Relaxed point defects in Ga2Se3 (Cc)

Each is one defect in a periodic cell, named by the atoms that it adds and removes. Nearby atoms may have rearranged, and its site needn't be the most stable one. Unless it was free, the lattice is the bulk crystal's, which may come from another functional.

Ga in place of one Se atom (Ga21Se29, charge +1), relaxed in r2SCAN:
50
Lattice="8.8447 0 -6.3776 7.9769 5.9131 6.316 7.9769 -5.9131 6.316" pbc="T T T"
Se 9.086 0.909 -3.915
Ga 7.747 -1.007 -3.147
Se 4.575 0.989 -0.874
Se 11.223 1.011 -0.906
Se 14.703 -0.939 -0.784
Se 11.258 -2.856 -0.735
Se 8.035 -0.92 -0.727
Se 14.647 2.978 -0.729
Ga 6.772 1.088 -0.075
Ga 10.261 2.997 -0.118
Ga 16.781 -5.05 0.003
Ga 13.59 -3.002 -0.031
Ga 13.381 0.983 -0.031
Ga 16.93 2.866 0.088
Ga 17.379 -1.15 1.513
Se 13.584 4.858 2.238
Se 3.464 -0.925 2.297
Se 13.485 -3.075 2.406
Se 10.171 -0.928 2.361
Se 7.069 0.941 2.399
Se 13.748 0.875 2.398
Se 10.234 2.922 2.371
Se 6.841 -2.976 2.482
Se 16.973 2.859 2.513
Ga 15.889 -2.822 2.814
Ga 19.314 -0.856 2.996
Ga 12.367 -1.018 3.147
Ga 5.652 -0.933 3.123
Ga 12.587 2.93 3.117
Ga 19.368 3.023 3.13
Ga 9.181 -2.865 3.19
Ga 5.947 2.95 3.188
Se 15.926 -2.812 5.377
Se 22.621 1.001 5.389
Se 19.365 -0.859 5.483
Se 15.834 1 5.513
Se 12.682 -0.956 5.599
Se 12.456 3.003 5.573
Se 9.29 4.847 5.609
Se 9.212 -2.955 5.782
Se 9.026 0.669 5.951
Ga 18.03 1.045 6.327
Ga 14.846 2.966 6.33
Ga 11.631 -3.017 6.418
Ga 11.402 0.959 6.417
Se 14.846 -1.026 8.574
Se 18.311 0.977 8.805
Se 11.864 1.075 8.806
Se 11.574 -3.024 8.854
Ga 17 -1.004 9.464

Ga in place of one Se atom (Ga21Se29, charge +3), loosely relaxed in r2SCAN:
50
Lattice="8.8447 0 -6.3776 7.9769 5.9131 6.316 7.9769 -5.9131 6.316" pbc="T T T"
Se 9.177 0.853 -3.949
Ga 7.752 -1.04 -3.145
Se 11.309 0.934 -0.883
Se 4.517 1.03 -0.86
Se 11.304 -2.867 -0.752
Se 14.858 -0.979 -0.801
Se 14.633 3.022 -0.775
Se 8.079 -0.922 -0.73
Ga 13.685 -3.005 -0.121
Ga 13.519 0.943 -0.137
Ga 10.338 2.884 -0.025
Ga 6.654 0.977 0.063
Se 10.243 -1.014 2.244
Se 13.638 4.856 2.17
Se 3.546 -0.951 2.254
Se 6.895 -3.056 2.42
Se 13.529 -3.043 2.354
Se 13.866 0.827 2.379
Se 10.3 2.828 2.425
Se 17.073 2.914 2.364
Se 6.97 0.992 2.463
Ga 5.714 -1.003 3.128
Ga 18.973 -0.738 3.101
Ga 16.548 0.526 3.131
Ga 5.741 3.041 3.139
Ga 12.658 2.962 3.132
Ga 19.484 3.021 3.12
Ga 9.252 -2.941 3.162
Ga 12.375 -1.029 3.198
Ga 15.614 -3.534 3.32
Se 22.601 0.932 5.381
Se 19.404 -0.948 5.513
Se 9.132 0.87 5.541
Se 15.95 0.93 5.542
Se 9.13 -2.915 5.62
Se 15.895 -2.895 5.592
Se 12.692 -0.933 5.602
Se 12.545 3.024 5.563
Se 9.343 4.92 5.571
Ga 7.968 -4.981 6.246
Ga 8.158 2.886 6.18
Ga 11.479 -2.948 6.337
Ga 11.344 1.002 6.292
Ga 14.868 2.999 6.301
Ga 18.226 0.994 6.378
Se 14.863 -1.039 8.517
Se 11.698 0.968 8.738
Se 11.269 -2.865 8.776
Se 18.376 0.898 8.788
Ga 17.024 -1.067 9.439

Ga in place of one Se atom (Ga21Se29, charge +5), relaxed in r2SCAN:
50
Lattice="8.8447 0 -6.3776 7.9769 5.9131 6.316 7.9769 -5.9131 6.316" pbc="T T T"
Ga 11.811 0.967 -2.965
Se 4.465 0.879 -0.942
Se 14.818 -0.949 -0.793
Se 14.587 3.056 -0.77
Se 11.253 -2.823 -0.714
Se 8.024 -1.001 -0.723
Se 11.22 0.922 -0.703
Ga 6.633 0.942 -0.101
Ga 13.617 -2.928 -0.002
Ga 13.601 0.991 0.047
Ga 10.2 3.087 -0.019
Se 16.979 -1.039 2.014
Se 3.53 -0.985 2.197
Se 10.128 -0.934 2.193
Se 7.067 0.941 2.341
Se 16.991 2.841 2.343
Se 13.51 4.855 2.253
Se 10.153 2.836 2.395
Se 6.792 -3.087 2.467
Se 13.507 -2.983 2.472
Se 13.667 0.922 2.463
Ga 9.205 -2.916 3.014
Ga 5.838 -0.976 3.148
Ga 12.25 -0.971 3.146
Ga 19.006 -0.835 3.166
Ga 12.465 2.949 3.172
Ga 19.275 2.923 3.204
Ga 6.017 2.977 3.178
Ga 15.639 -2.343 3.33
Ga 15.468 4.37 3.333
Se 9.084 0.993 5.396
Se 15.827 0.982 5.378
Se 9.087 -2.846 5.486
Se 19.389 -0.887 5.54
Se 9.311 4.985 5.513
Ga 7.907 -4.914 5.643
Se 15.835 -2.882 5.631
Se 12.58 -0.961 5.586
Se 12.443 2.991 5.633
Se 22.472 0.863 5.755
Ga 11.463 -3.058 6.082
Ga 11.233 0.973 6.312
Ga 17.986 1.047 6.268
Ga 14.785 2.847 6.332
Ga 8.129 2.95 6.25
Se 14.801 -0.944 8.599
Se 11.53 -2.898 8.677
Se 18.365 0.951 8.67
Se 11.628 0.955 8.764
Ga 17.018 -0.99 9.356

Ga in place of one Se atom (Ga21Se29, charge -1), relaxed in r2SCAN:
50
Lattice="8.8447 0 -6.3776 7.9769 5.9131 6.316 7.9769 -5.9131 6.316" pbc="T T T"
Se 9.05 1.078 -3.845
Ga 7.822 -0.907 -3.173
Se 11.295 1.086 -0.872
Se 11.253 -2.841 -0.763
Se 4.367 0.889 -0.755
Se 14.69 3.047 -0.824
Se 7.999 -0.892 -0.731
Se 14.765 -0.943 -0.746
Ga 13.455 1.028 -0.06
Ga 13.589 -2.939 0.013
Ga 6.591 1.081 0.016
Ga 16.751 -4.83 0.054
Ga 10.297 3.038 0.06
Se 17.039 -0.96 2.124
Se 10.155 -1.002 2.247
Se 13.651 4.882 2.215
Se 3.472 -1.048 2.295
Se 13.577 -2.961 2.431
Se 13.761 0.907 2.394
Se 16.959 2.946 2.391
Se 6.883 -3.111 2.463
Se 6.965 0.759 2.471
Se 10.395 2.883 2.533
Ga 12.339 -0.989 3.077
Ga 19.134 -0.971 3.135
Ga 5.912 2.84 3.102
Ga 19.311 2.937 3.107
Ga 9.234 -2.957 3.169
Ga 5.622 -1.094 3.203
Ga 12.712 2.98 3.196
Ga 15.885 -2.61 3.42
Se 9.187 1.042 5.448
Se 15.949 0.99 5.406
Se 22.58 1.048 5.442
Se 12.632 -0.96 5.531
Se 9.195 5.049 5.534
Se 9.132 -2.852 5.614
Se 19.531 -0.87 5.556
Se 12.62 2.989 5.635
Ga 15.928 -2.909 5.894
Ga 11.479 -2.998 6.318
Ga 11.356 0.996 6.324
Ga 18.137 1 6.253
Ga 14.968 2.928 6.329
Ga 8.183 2.973 6.32
Se 15.046 -1.352 8.158
Se 18.372 0.924 8.709
Se 11.517 -2.987 8.775
Se 11.671 0.92 8.756
Ga 17.089 -1.048 9.401

Ga in place of one Se atom (Ga21Se29, charge -3), loosely relaxed in r2SCAN:
50
Lattice="8.8447 0 -6.3776 7.9769 5.9131 6.316 7.9769 -5.9131 6.316" pbc="T T T"
Se 9.076 1.01 -3.914
Ga 7.764 -0.864 -3.134
Se 4.623 1.008 -0.854
Se 8.047 -0.991 -0.755
Se 11.28 0.97 -0.824
Se 11.239 -2.962 -0.737
Se 14.686 2.98 -0.744
Se 14.766 -0.937 -0.619
Ga 16.78 -4.892 0.02
Ga 6.831 0.947 -0.013
Ga 13.443 0.997 0.042
Ga 10.308 2.952 -0.003
Ga 13.565 -2.971 0.109
Ga 16.634 -0.27 2.057
Se 10.142 -0.984 2.31
Se 13.579 4.883 2.258
Se 3.484 -0.911 2.413
Se 17.002 3.058 2.382
Se 13.467 -3.044 2.52
Se 7.023 0.892 2.47
Se 13.591 0.972 2.48
Se 10.205 2.924 2.476
Se 6.823 -2.961 2.581
Ga 16.057 -2.516 3.107
Ga 18.839 -0.983 3.056
Ga 19.37 3.002 3.119
Ga 9.128 -2.918 3.167
Ga 12.311 -1.031 3.17
Ga 5.857 2.908 3.155
Ga 5.666 -1.009 3.28
Ga 12.53 3.049 3.287
Se 16.266 0.5 4.622
Se 9.187 1.043 5.485
Se 22.573 1.038 5.49
Se 9.223 -2.919 5.649
Se 19.599 -1.057 5.57
Se 12.632 -0.915 5.609
Se 9.3 5.039 5.563
Se 15.943 -2.913 5.677
Se 12.641 2.993 5.674
Ga 18.101 0.787 6.061
Ga 15.237 2.396 6.275
Ga 8.2 2.997 6.33
Ga 11.59 -3.009 6.388
Ga 11.365 1.075 6.377
Se 18.195 0.936 8.583
Se 14.747 -0.976 8.697
Se 11.513 -3.028 8.793
Se 11.673 1.003 8.785
Ga 16.957 -0.976 9.438

Ga in place of one Se atom (Ga21Se29, charge +2, atomic moments summing to 0.6 μB), relaxed in r2SCAN:
50
Lattice="8.8447 0 -6.3776 7.9769 5.9131 6.316 7.9769 -5.9131 6.316" pbc="T T T"
Se 9.135 0.893 -3.922
Ga 7.738 -1.01 -3.144
Se 4.563 1.002 -0.887
Se 11.251 1.005 -0.904
Se 11.269 -2.852 -0.719
Se 8.05 -0.919 -0.724
Se 14.745 -0.941 -0.724
Se 14.647 2.998 -0.724
Ga 6.751 1.056 -0.069
Ga 10.268 2.96 -0.071
Ga 16.771 -5.069 -0.01
Ga 13.604 -3.019 -0.03
Ga 13.401 1.003 -0.003
Ga 16.937 2.884 0.076
Ga 17.297 -1.154 1.277
Se 13.576 4.891 2.24
Se 3.497 -0.927 2.339
Se 13.541 -3.034 2.416
Se 10.17 -0.93 2.352
Se 13.749 0.896 2.423
Se 7.041 0.96 2.401
Se 10.237 2.91 2.403
Se 6.835 -2.998 2.486
Se 16.975 2.865 2.508
Ga 15.916 -2.935 2.935
Ga 19.27 -0.904 3.03
Ga 12.591 2.96 3.129
Ga 19.36 3.031 3.148
Ga 9.181 -2.875 3.167
Ga 12.363 -0.994 3.157
Ga 5.69 -0.948 3.153
Ga 5.92 2.978 3.193
Se 15.926 -2.806 5.424
Se 22.61 0.982 5.388
Se 19.32 -0.875 5.477
Se 15.833 1.012 5.509
Se 12.71 -0.948 5.598
Se 12.462 3.03 5.589
Se 9.307 4.856 5.608
Se 9.198 -2.968 5.753
Se 9.066 0.711 5.858
Ga 18.021 1.062 6.334
Ga 14.846 2.974 6.333
Ga 11.623 -2.994 6.386
Ga 11.428 0.971 6.378
Se 14.848 -1.02 8.559
Se 11.518 -3.028 8.823
Se 11.772 1.029 8.792
Se 18.329 0.978 8.801
Ga 17.004 -1.002 9.462

Ga in place of one Se atom (Ga21Se29, charge +4, atomic moments summing to 0.6 μB), relaxed in r2SCAN:
50
Lattice="8.8447 0 -6.3776 7.9769 5.9131 6.316 7.9769 -5.9131 6.316" pbc="T T T"
Ga 12.301 0.928 -2.784
Se 4.448 0.925 -0.938
Se 14.781 -0.935 -0.812
Se 14.578 3.06 -0.786
Se 11.25 -2.835 -0.735
Se 8.014 -0.996 -0.728
Se 11.152 0.91 -0.643
Ga 6.62 0.949 -0.101
Ga 13.613 -2.918 -0.014
Ga 13.523 1.007 0.027
Ga 10.207 3.061 -0.015
Se 16.952 -1.021 2.025
Se 3.506 -1.069 2.159
Se 10.118 -0.951 2.195
Se 7.021 0.939 2.332
Se 16.982 2.806 2.336
Se 13.524 4.847 2.255
Se 13.672 0.926 2.45
Se 10.151 2.856 2.411
Se 6.806 -3.102 2.463
Se 13.505 -2.976 2.46
Ga 9.2 -2.924 3.03
Ga 5.769 -1.006 3.111
Ga 12.248 -0.954 3.131
Ga 19.022 -0.861 3.119
Ga 5.953 3 3.142
Ga 12.47 2.939 3.169
Ga 19.287 2.92 3.171
Ga 15.638 -2.349 3.338
Ga 15.479 4.345 3.331
Se 9.086 1 5.393
Se 15.844 1.001 5.365
Se 9.075 -2.851 5.499
Se 19.369 -0.901 5.513
Se 9.311 4.99 5.544
Se 15.826 -2.874 5.642
Se 12.577 -0.944 5.56
Se 12.448 2.999 5.623
Ga 7.905 -4.918 5.684
Se 22.462 0.876 5.719
Ga 11.452 -3.019 6.142
Ga 8.107 2.95 6.246
Ga 11.237 0.982 6.305
Ga 17.999 1.037 6.263
Ga 14.789 2.849 6.338
Se 14.813 -0.92 8.615
Se 11.503 -2.844 8.658
Se 11.618 0.946 8.749
Se 18.361 0.948 8.673
Ga 17.018 -0.984 9.383
